Relaxed structures from a DFT study of Si on Mo's site at the 1/2⟨111⟩ screw dislocation in Mo (Im-3m)

They can include metastable forms and reference structures, such as a clean host or a free molecule. Learned potentials proposed many of the starting structures, and made any amorphous part.

The defect in the dipole's cell (Mo692Si), relaxed in PBEsol with the first 510 atoms held:
693
Lattice="26.8772 -24.396 1.3538 26.8772 24.396 -1.3538 0 0 8.1315" pbc="T T T"
Mo 27.551 21.079 -1.038
Mo 37.763 12.198 -0.619
Mo 14.741 12.197 -0.55
Mo 18.612 9.994 -0.378
Mo 33.944 9.976 -0.445
Mo 18.611 14.401 -0.379
Mo 33.944 14.419 -0.445
Mo 18.619 5.584 -0.28
Mo 22.465 7.778 -0.258
Mo 30.125 7.75 -0.296
Mo 26.304 9.98 -0.275
Mo 22.466 12.197 -0.3
Mo 30.128 12.197 -0.337
Mo 26.304 14.414 -0.275
Mo 22.464 16.616 -0.258
Mo 30.125 16.645 -0.294
Mo 30.104 3.303 -0.164
Mo 26.291 5.543 -0.197
Mo 26.291 18.851 -0.195
Mo 30.104 21.093 -0.162
Mo 18.591 1.157 -0.052
Mo 9.552 3.385 -0.087
Mo 22.445 3.35 -0.132
Mo 44.13 5.527 -0.096
Mo 26.25 1.105 -0.048
Mo 26.25 23.29 -0.046
Mo 40.315 3.336 0.076
Mo 9.573 7.785 0.066
Mo 33.864 -3.379 0.217
Mo 18.54 -3.298 0.217
Mo 37.721 -1.165 0.218
Mo 14.756 -1.093 0.219
Mo 40.31 7.77 0.152
Mo 46.767 -3.369 0.291
Mo 13.46 5.582 0.335
Mo 13.452 9.99 0.295
Mo 36.489 9.981 0.348
Mo 36.489 14.414 0.348
Mo 42.921 -1.168 0.367
Mo 4.481 -1.073 0.375
Mo 50.574 -1.123 0.409
Mo 36.49 5.544 0.408
Mo 14.707 -5.544 0.492
Mo 46.715 1.072 0.525
Mo 8.275 1.167 0.533
Mo 17.328 7.789 0.514
Mo 32.672 7.75 0.537
Mo 17.321 12.197 0.467
Mo 32.672 12.197 0.495
Mo 32.671 16.646 0.538
Mo 37.745 -9.991 0.606
Mo 37.737 -5.582 0.565
Mo 21.183 9.991 0.593
Mo 28.854 9.975 0.601
Mo 25.027 12.197 0.622
Mo 21.183 14.403 0.593
Mo 28.854 14.42 0.602
Mo 10.887 -7.77 0.749
Mo 36.44 1.092 0.681
Mo 13.476 1.164 0.683
Mo 32.656 3.297 0.683
Mo 17.332 3.379 0.684
Mo 28.844 5.531 0.683
Mo 21.181 5.573 0.682
Mo 25.023 7.767 0.661
Mo 25.022 16.627 0.661
Mo 21.18 18.821 0.681
Mo 28.843 18.864 0.685
Mo 41.624 -7.786 0.834
Mo 10.882 -3.336 0.824
Mo 28.804 1.088 0.845
Mo 24.998 3.333 0.777
Mo 42.866 3.307 0.773
Mo 8.274 5.585 0.841
Mo 24.997 21.062 0.779
Mo 24.946 -1.106 0.948
Mo 21.143 1.14 0.86
Mo 42.856 7.758 0.922
Mo 7.066 -5.528 0.996
Mo 41.644 -3.385 0.987
Mo 32.605 -1.158 0.952
Mo 17.288 -1.068 1.019
Mo 45.495 -5.585 1.072
Mo 39.037 1.108 1.125
Mo 12.16 3.405 1.129
Mo 39.036 5.555 1.128
Mo 12.16 7.783 1.13
Mo 39.037 9.986 1.128
Mo 49.321 -3.351 1.222
Mo 7.031 -1.067 1.238
Mo 17.254 -5.528 1.26
Mo 36.428 -3.385 1.264
Mo 45.468 -1.158 1.301
Mo 35.217 7.758 1.334
Mo 16.033 9.992 1.327
Mo 35.216 12.198 1.302
Mo 16.033 14.403 1.326
Mo 35.217 16.638 1.335
Mo 36.449 -7.785 1.418
Mo 13.438 -3.337 1.432
Mo 3.176 1.141 1.397
Mo 49.269 1.088 1.41
Mo 16.046 5.584 1.418
Mo 31.4 9.973 1.448
Mo 31.4 14.422 1.449
Mo 13.434 -12.198 1.52
Mo 13.433 -7.771 1.506
Mo 35.207 3.307 1.482
Mo 31.394 5.524 1.536
Mo 19.9 7.787 1.502
Mo 23.747 9.985 1.53
Mo 19.897 12.197 1.456
Mo 27.58 12.197 1.513
Mo 23.747 14.409 1.53
Mo 19.899 16.607 1.502
Mo 31.394 18.871 1.538
Mo 40.328 -9.991 1.648
Mo 41.633 1.091 1.572
Mo 10.846 1.166 1.581
Mo 45.417 3.297 1.571
Mo 6.988 3.379 1.576
Mo 19.891 3.368 1.649
Mo 23.737 5.558 1.61
Mo 27.576 7.757 1.552
Mo 27.576 16.637 1.553
Mo 23.736 18.836 1.611
Mo 40.336 -5.583 1.687
Mo 31.358 1.073 1.729
Mo 16.045 1.166 1.726
Mo 27.551 3.316 1.671
Mo 27.551 21.079 1.672
Mo 27.5 -23.273 1.845
Mo 9.613 -5.544 1.763
Mo 27.5 -1.123 1.845
Mo 23.697 1.122 1.766
Mo 41.583 5.543 1.848
Mo 44.204 -7.79 1.866
Mo 35.151 -1.167 1.885
Mo 19.838 -1.074 1.882
Mo 10.861 5.582 1.923
Mo 41.585 9.981 1.909
Mo 44.208 -3.379 2.035
Mo 5.78 -3.297 2.04
Mo 40.35 -1.167 2.029
Mo 9.564 -1.092 2.039
Mo 15.989 -3.308 2.129
Mo 37.763 7.77 2.105
Mo 37.763 12.198 2.091
Mo 35.15 -5.585 2.193
Mo 1.927 -1.089 2.201
Mo 48.02 -1.142 2.214
Mo 37.759 3.336 2.178
Mo 14.747 7.785 2.193
Mo 14.741 12.197 2.161
Mo 15.98 -7.759 2.277
Mo 51.823 1.105 2.303
Mo 5.729 1.157 2.31
Mo 14.768 3.384 2.347
Mo 18.612 9.994 2.332
Mo 33.944 9.976 2.265
Mo 18.611 14.401 2.332
Mo 33.944 14.419 2.266
Mo 44.165 1.067 2.373
Mo 33.943 5.527 2.351
Mo 18.619 5.584 2.431
Mo 30.125 7.75 2.415
Mo 26.304 9.98 2.436
Mo 22.466 12.197 2.411
Mo 30.128 12.197 2.373
Mo 26.304 14.414 2.436
Mo 30.125 16.645 2.417
Mo 39.037 -12.198 2.483
Mo 12.16 -9.986 2.483
Mo 39.036 -7.784 2.481
Mo 12.16 -5.555 2.483
Mo 39.037 -3.406 2.482
Mo 12.159 -1.109 2.486
Mo 30.104 3.303 2.546
Mo 26.291 5.543 2.514
Mo 22.465 7.778 2.452
Mo 22.464 16.616 2.452
Mo 26.291 18.851 2.515
Mo 30.104 21.093 2.549
Mo 33.908 1.067 2.592
Mo 9.552 3.385 2.624
Mo 22.445 3.35 2.579
Mo 44.13 5.527 2.615
Mo 26.25 1.105 2.663
Mo 18.591 1.157 2.659
Mo 26.25 23.29 2.665
Mo 42.922 -5.586 2.769
Mo 8.331 -3.307 2.838
Mo 22.392 -1.089 2.766
Mo 30.053 -1.141 2.751
Mo 40.315 3.336 2.786
Mo 9.573 7.785 2.777
Mo 33.864 -3.379 2.928
Mo 18.54 -3.298 2.928
Mo 37.721 -1.165 2.929
Mo 14.756 -1.093 2.93
Mo 40.31 7.77 2.862
Mo 46.767 -3.369 3.001
Mo 13.46 5.582 3.046
Mo 13.452 9.99 3.005
Mo 42.921 -1.168 3.078
Mo 4.481 -1.073 3.086
Mo 50.574 -1.123 3.12
Mo 36.49 5.544 3.118
Mo 36.489 9.981 3.058
Mo 36.489 14.414 3.059
Mo 14.707 -5.544 3.203
Mo 46.715 1.072 3.236
Mo 8.275 1.167 3.243
Mo 17.328 7.789 3.224
Mo 32.672 7.75 3.247
Mo 17.321 12.197 3.178
Mo 32.672 12.197 3.205
Mo 32.671 16.646 3.249
Mo 37.745 -14.406 3.317
Mo 14.708 -9.982 3.263
Mo 37.745 -9.991 3.316
Mo 37.737 -5.582 3.276
Mo 21.183 9.991 3.303
Mo 28.854 9.975 3.312
Mo 25.027 12.197 3.332
Mo 21.183 14.403 3.303
Mo 28.854 14.42 3.313
Mo 36.441 1.092 3.392
Mo 13.476 1.164 3.394
Mo 32.656 3.297 3.394
Mo 17.332 3.379 3.394
Mo 28.844 5.531 3.393
Mo 21.181 5.573 3.393
Mo 25.023 7.767 3.371
Mo 25.022 16.627 3.372
Mo 21.18 18.821 3.392
Mo 28.844 18.864 3.396
Mo 10.887 -7.77 3.459
Mo 41.624 -7.786 3.545
Mo 10.882 -3.336 3.535
Mo 24.998 3.333 3.488
Mo 42.866 3.307 3.483
Mo 24.997 21.062 3.489
Mo 21.143 1.14 3.571
Mo 28.804 1.088 3.556
Mo 8.274 5.585 3.552
Mo 42.856 7.758 3.633
Mo 7.066 -5.528 3.707
Mo 41.644 -3.385 3.697
Mo 32.605 -1.158 3.663
Mo 17.288 -1.068 3.73
Mo 24.946 -1.106 3.658
Mo 45.495 -5.585 3.782
Mo 39.037 1.108 3.835
Mo 12.16 3.405 3.839
Mo 39.036 5.555 3.839
Mo 12.16 7.783 3.84
Mo 39.037 9.986 3.839
Mo 49.321 -3.351 3.932
Mo 7.031 -1.067 3.949
Mo 17.254 -5.528 3.97
Mo 36.429 -3.385 3.975
Mo 45.468 -1.158 4.011
Mo 35.217 7.758 4.045
Mo 16.033 9.992 4.037
Mo 35.216 12.198 4.013
Mo 16.033 14.403 4.036
Mo 35.217 16.638 4.045
Mo 36.449 -7.785 4.129
Mo 13.438 -3.337 4.143
Mo 3.176 1.141 4.108
Mo 49.269 1.088 4.12
Mo 16.046 5.584 4.129
Mo 13.434 -12.198 4.23
Mo 13.433 -7.771 4.217
Mo 35.207 3.307 4.193
Mo 31.394 5.524 4.246
Mo 19.9 7.787 4.213
Mo 23.747 9.985 4.24
Mo 31.4 9.973 4.158
Mo 19.897 12.197 4.166
Mo 27.58 12.197 4.223
Mo 23.747 14.409 4.24
Mo 31.4 14.422 4.159
Mo 19.899 16.607 4.212
Mo 31.394 18.871 4.248
Mo 41.633 1.091 4.283
Mo 10.846 1.166 4.292
Mo 45.417 3.297 4.281
Mo 6.988 3.379 4.286
Mo 23.737 5.558 4.321
Mo 27.576 7.757 4.262
Mo 27.576 16.637 4.264
Mo 23.736 18.836 4.321
Mo 40.328 -9.991 4.359
Mo 40.336 -5.583 4.398
Mo 31.358 1.073 4.439
Mo 16.045 1.166 4.437
Mo 27.551 3.316 4.381
Mo 19.891 3.368 4.359
Mo 27.551 21.079 4.383
Mo 9.613 -5.544 4.473
Mo 23.697 1.122 4.476
Mo 27.5 -23.273 4.556
Mo 44.204 -7.79 4.576
Mo 35.151 -1.167 4.596
Mo 19.838 -1.074 4.593
Mo 27.5 -1.123 4.556
Mo 41.583 5.543 4.558
Mo 10.861 5.582 4.634
Mo 41.585 9.981 4.619
Mo 44.209 -3.379 4.746
Mo 40.351 -1.167 4.739
Mo 9.564 -1.092 4.749
Mo 5.78 -3.298 4.751
Mo 15.989 -3.308 4.839
Mo 37.763 7.77 4.815
Mo 37.763 12.198 4.802
Mo 35.15 -5.585 4.903
Mo 1.927 -1.089 4.911
Mo 48.02 -1.142 4.924
Mo 37.759 3.336 4.889
Mo 14.747 7.785 4.903
Mo 14.741 12.197 4.871
Mo 15.98 -7.759 4.987
Mo 51.823 1.105 5.013
Mo 5.729 1.157 5.021
Mo 18.612 9.994 5.043
Mo 33.944 9.976 4.976
Mo 18.611 14.401 5.042
Mo 33.944 14.419 4.976
Mo 44.165 1.067 5.083
Mo 14.768 3.384 5.058
Mo 33.943 5.527 5.062
Mo 18.619 5.584 5.141
Mo 30.125 7.75 5.125
Mo 26.304 9.98 5.146
Mo 22.466 12.197 5.121
Mo 30.128 12.197 5.084
Mo 26.304 14.414 5.146
Mo 30.125 16.645 5.127
Mo 39.037 -12.198 5.193
Mo 12.16 -9.986 5.193
Mo 39.036 -7.784 5.192
Mo 12.16 -5.555 5.193
Mo 39.037 -3.406 5.193
Mo 12.159 -1.109 5.196
Mo 26.291 5.543 5.224
Mo 22.465 7.778 5.163
Mo 22.464 16.616 5.163
Mo 26.291 18.851 5.226
Mo 33.908 1.067 5.302
Mo 30.104 3.303 5.257
Mo 9.552 3.385 5.334
Mo 22.445 3.35 5.289
Mo 44.13 5.527 5.325
Mo 30.104 21.093 5.259
Mo 26.25 1.105 5.373
Mo 18.591 1.157 5.369
Mo 26.25 23.29 5.375
Mo 42.922 -5.586 5.48
Mo 8.331 -3.307 5.549
Mo 22.392 -1.089 5.476
Mo 30.053 -1.141 5.462
Mo 40.315 3.336 5.497
Mo 9.573 7.785 5.487
Mo 33.864 -3.379 5.638
Mo 18.54 -3.298 5.638
Mo 37.721 -1.164 5.639
Mo 14.756 -1.093 5.64
Mo 40.31 7.77 5.573
Mo 46.767 -3.369 5.712
Mo 13.452 9.99 5.716
Mo 42.921 -1.168 5.788
Mo 4.481 -1.073 5.796
Mo 50.574 -1.123 5.83
Mo 36.49 5.544 5.829
Mo 13.46 5.582 5.756
Mo 36.489 9.981 5.769
Mo 36.489 14.414 5.769
Mo 14.707 -5.544 5.913
Mo 46.715 1.072 5.946
Mo 17.328 7.789 5.935
Mo 17.321 12.197 5.888
Mo 32.672 12.197 5.916
Mo 37.745 -14.406 6.027
Mo 14.708 -9.982 5.973
Mo 37.745 -9.991 6.027
Mo 37.737 -5.582 5.986
Mo 8.275 1.167 5.954
Mo 32.672 7.75 5.958
Mo 21.183 9.991 6.014
Mo 28.854 9.975 6.022
Mo 25.027 12.197 6.043
Mo 21.183 14.403 6.014
Mo 28.854 14.42 6.024
Mo 32.671 16.646 5.96
Mo 36.44 1.092 6.102
Mo 13.476 1.164 6.105
Mo 32.656 3.297 6.104
Mo 17.332 3.379 6.105
Mo 28.844 5.531 6.104
Mo 21.181 5.573 6.103
Mo 25.023 7.767 6.082
Mo 25.022 16.627 6.083
Mo 21.18 18.821 6.103
Mo 28.844 18.864 6.107
Mo 10.887 -7.77 6.17
Mo 10.882 -3.336 6.245
Mo 24.998 3.333 6.198
Mo 42.866 3.307 6.194
Mo 24.997 21.062 6.2
Mo 41.624 -7.786 6.255
Mo 21.143 1.14 6.281
Mo 28.804 1.088 6.266
Mo 8.274 5.585 6.262
Mo 42.856 7.758 6.343
Mo 7.066 -5.528 6.417
Mo 41.644 -3.385 6.408
Mo 32.605 -1.158 6.374
Mo 17.288 -1.068 6.44
Mo 24.946 -1.106 6.369
Mo 45.495 -5.585 6.493
Mo 39.037 1.108 6.546
Mo 39.036 5.555 6.55
Mo 39.037 9.986 6.549
Mo 49.321 -3.351 6.643
Mo 12.16 3.405 6.55
Mo 12.16 7.783 6.551
Mo 17.254 -5.528 6.681
Mo 36.428 -3.385 6.685
Mo 45.468 -1.158 6.722
Mo 7.031 -1.067 6.659
Mo 16.033 9.992 6.748
Mo 35.216 12.198 6.724
Mo 16.033 14.403 6.747
Mo 36.449 -7.785 6.839
Mo 3.176 1.141 6.819
Mo 49.269 1.088 6.83
Mo 16.046 5.584 6.839
Mo 35.217 7.758 6.756
Mo 35.217 16.638 6.756
Mo 13.434 -12.198 6.941
Mo 13.433 -7.771 6.927
Mo 13.438 -3.337 6.854
Mo 35.207 3.307 6.903
Mo 19.9 7.787 6.924
Mo 31.4 9.973 6.869
Mo 19.897 12.197 6.877
Mo 27.58 12.197 6.934
Mo 31.4 14.422 6.87
Mo 19.899 16.607 6.923
Mo 41.633 1.091 6.994
Mo 10.846 1.166 7.003
Mo 45.417 3.297 6.992
Mo 6.988 3.379 6.997
Mo 31.394 5.524 6.957
Mo 23.737 5.558 7.032
Mo 27.576 7.757 6.973
Mo 23.747 9.985 6.951
Mo 23.747 14.409 6.951
Mo 27.576 16.637 6.974
Mo 23.736 18.836 7.032
Mo 31.394 18.871 6.959
Mo 40.328 -9.991 7.069
Mo 40.336 -5.583 7.108
Mo 31.358 1.073 7.149
Mo 16.045 1.166 7.148
Mo 27.551 3.316 7.092
Mo 19.891 3.368 7.07
Mo 9.613 -5.544 7.184
Mo 23.697 1.122 7.187
Mo 27.5 -23.273 7.266
Mo 44.204 -7.79 7.287
Mo 35.152 -1.167 7.306
Mo 19.838 -1.074 7.304
Mo 27.5 -1.123 7.266
Mo 41.583 5.543 7.269
Mo 10.861 5.582 7.345
Mo 41.585 9.981 7.329
Mo 40.351 -1.167 7.449
Mo 44.209 -3.379 7.457
Mo 5.78 -3.297 7.462
Mo 15.989 -3.308 7.55
Mo 9.564 -1.092 7.46
Mo 37.763 7.77 7.526
Mo 35.15 -5.585 7.614
Mo 1.927 -1.089 7.622
Mo 48.02 -1.142 7.634
Mo 37.759 3.336 7.599
Mo 14.747 7.785 7.614
Mo 15.98 -7.759 7.698
Mo 51.823 1.105 7.724
Mo 5.729 1.157 7.732
Mo 44.165 1.067 7.793
Mo 14.768 3.384 7.769
Mo 33.943 5.527 7.772
Mo 39.037 -12.198 7.903
Mo 12.16 -9.986 7.904
Mo 39.036 -7.784 7.902
Mo 12.16 -5.555 7.904
Mo 39.037 -3.406 7.904
Mo 12.159 -1.109 7.907
Mo 33.908 1.067 8.012
Mo 42.922 -5.586 8.191
Mo 22.392 -1.089 8.187
Mo 30.053 -1.141 8.172
Mo 8.33 -3.307 8.26
Mo 37.745 -14.406 8.737
Mo 14.708 -9.982 8.684
Mo 4.43 3.367 0.609
Mo 46.681 5.525 0.72
Mo 28.752 -3.352 1.032
Mo 24.906 -18.849 1.096
Mo 24.906 -5.548 1.098
Mo 21.093 -3.306 1.066
Mo 32.577 -18.811 1.182
Mo 21.074 -16.644 1.194
Mo 28.729 -16.611 1.158
Mo 24.908 -14.389 1.191
Mo 21.076 -12.198 1.236
Mo 28.697 -12.198 1.218
Mo 24.908 -10.007 1.191
Mo 21.074 -7.753 1.196
Mo 28.728 -7.785 1.158
Mo 32.577 -5.585 1.18
Mo 17.254 -14.419 1.344
Mo 32.582 -14.401 1.278
Mo 17.254 -9.978 1.345
Mo 32.581 -9.996 1.278
Mo 36.454 -12.198 1.451
Mo 23.646 -21.078 1.939
Mo 23.645 -3.319 1.941
Mo 27.46 -18.832 2
Mo 27.459 -5.564 2.001
Mo 31.306 -3.368 1.962
Mo 23.623 -16.634 2.058
Mo 31.293 -16.606 2.108
Mo 27.45 -14.411 2.075
Mo 23.616 -12.198 2.094
Mo 27.45 -9.984 2.075
Mo 23.623 -7.762 2.06
Mo 31.292 -7.79 2.108
Mo 19.804 -5.526 2.076
Mo 19.801 -14.42 2.161
Mo 31.296 -12.198 2.155
Mo 19.801 -9.976 2.162
Mo 35.162 -14.403 2.286
Mo 15.98 -12.199 2.309
Mo 35.162 -9.994 2.285
Mo 47.969 3.302 2.419
Mo 26.199 -21.061 2.832
Mo 26.198 -3.336 2.834
Mo 22.356 -18.86 2.928
Mo 30.013 -18.817 2.928
Mo 26.174 -16.626 2.95
Mo 30.012 -5.579 2.928
Mo 22.355 -5.537 2.931
Mo 22.344 -14.419 3.009
Mo 30.012 -14.404 3.018
Si 26.176 -12.197 2.991
Mo 22.345 -9.977 3.01
Mo 30.012 -9.992 3.018
Mo 26.174 -7.77 2.951
Mo 18.527 -16.646 3.072
Mo 33.868 -16.606 3.098
Mo 18.531 -12.198 3.113
Mo 33.869 -12.198 3.144
Mo 18.527 -7.752 3.074
Mo 33.867 -7.791 3.097
Mo 4.429 3.37 3.319
Mo 46.681 5.525 3.43
Mo 28.753 -21.044 3.742
Mo 28.751 -3.352 3.742
Mo 24.905 -18.847 3.807
Mo 24.905 -5.55 3.809
Mo 21.091 -3.303 3.776
Mo 32.577 -18.811 3.892
Mo 21.075 -16.643 3.905
Mo 28.73 -16.613 3.869
Mo 24.892 -14.416 3.891
Mo 21.074 -12.198 3.948
Mo 28.734 -12.198 3.918
Mo 24.892 -9.98 3.892
Mo 21.075 -7.753 3.907
Mo 28.729 -7.783 3.869
Mo 32.576 -5.585 3.89
Mo 32.581 -14.4 3.99
Mo 32.581 -9.996 3.989
Mo 17.255 -14.419 4.055
Mo 17.255 -9.978 4.055
Mo 36.457 -12.198 4.161
Mo 23.645 -21.078 4.649
Mo 27.459 -18.833 4.711
Mo 27.459 -5.563 4.712
Mo 31.305 -3.37 4.672
Mo 23.645 -3.318 4.651
Mo 23.624 -16.631 4.769
Mo 31.294 -16.606 4.819
Mo 27.433 -14.381 4.775
Mo 23.646 -12.198 4.793
Mo 27.432 -10.015 4.775
Mo 23.624 -7.764 4.771
Mo 31.294 -7.79 4.819
Mo 19.803 -5.526 4.786
Mo 19.8 -14.421 4.872
Mo 31.293 -12.198 4.865
Mo 19.8 -9.975 4.873
Mo 35.162 -14.403 4.996
Mo 15.983 -12.198 5.018
Mo 35.162 -9.994 4.995
Mo 47.971 3.305 5.129
Mo 26.199 -21.06 5.543
Mo 26.198 -3.336 5.545
Mo 22.352 -18.865 5.639
Mo 30.014 -18.818 5.639
Mo 30.013 -5.578 5.638
Mo 22.352 -5.532 5.642
Mo 26.174 -16.623 5.66
Mo 22.346 -14.419 5.72
Mo 30.01 -14.403 5.729
Mo 26.169 -12.198 5.711
Mo 22.345 -9.977 5.721
Mo 30.01 -9.993 5.73
Mo 26.173 -7.772 5.662
Mo 18.528 -16.646 5.783
Mo 33.867 -16.605 5.81
Mo 18.529 -12.198 5.825
Mo 18.528 -7.752 5.785
Mo 33.866 -7.792 5.808
Mo 33.875 -12.198 5.857
Mo 4.429 3.37 6.031
Mo 46.679 5.525 6.142
Mo 28.752 -21.046 6.452
Mo 24.905 -18.845 6.516
Mo 24.905 -5.551 6.517
Mo 21.094 -3.306 6.486
Mo 28.751 -3.35 6.452
Mo 32.579 -18.811 6.601
Mo 21.077 -16.642 6.614
Mo 28.724 -16.603 6.573
Mo 24.893 -14.414 6.599
Mo 28.73 -12.198 6.625
Mo 24.893 -9.982 6.6
Mo 21.078 -7.754 6.616
Mo 28.723 -7.793 6.573
Mo 32.579 -5.584 6.599
Mo 32.579 -14.398 6.698
Mo 21.085 -12.198 6.652
Mo 32.579 -9.999 6.697
Mo 17.253 -14.421 6.764
Mo 17.253 -9.976 6.765
Mo 36.454 -12.198 6.871
Mo 23.646 -21.08 7.361
Mo 27.461 -18.829 7.423
Mo 27.461 -5.567 7.424
Mo 31.305 -3.371 7.383
Mo 23.646 -3.316 7.363
Mo 23.629 -16.624 7.486
Mo 31.291 -16.605 7.532
Mo 27.449 -14.409 7.499
Mo 23.617 -12.198 7.517
Mo 27.448 -9.987 7.499
Mo 23.628 -7.772 7.487
Mo 31.29 -7.791 7.531
Mo 19.802 -5.525 7.498
Mo 19.802 -14.419 7.584
Mo 31.283 -12.198 7.582
Mo 19.802 -9.978 7.585
Mo 35.164 -14.404 7.708
Mo 15.984 -12.198 7.729
Mo 35.164 -9.992 7.707
Mo 47.97 3.304 7.841
Mo 26.199 -21.06 8.252
Mo 22.355 -18.861 8.348
Mo 30.016 -18.822 8.347
Mo 30.016 -5.574 8.346
Mo 26.199 -3.337 8.254
Mo 26.174 -16.624 8.37
Mo 22.346 -14.418 8.429
Mo 30.01 -14.402 8.439
Mo 26.169 -12.198 8.402
Mo 22.346 -9.978 8.43
Mo 30.009 -9.994 8.439
Mo 26.174 -7.771 8.371
Mo 22.354 -5.535 8.35
Mo 18.527 -16.645 8.493
Mo 33.867 -16.605 8.518
Mo 18.524 -12.198 8.534
Mo 18.527 -7.752 8.495
Mo 33.866 -7.791 8.517
Mo 33.872 -12.198 8.565
Mo 28.752 -21.044 9.164
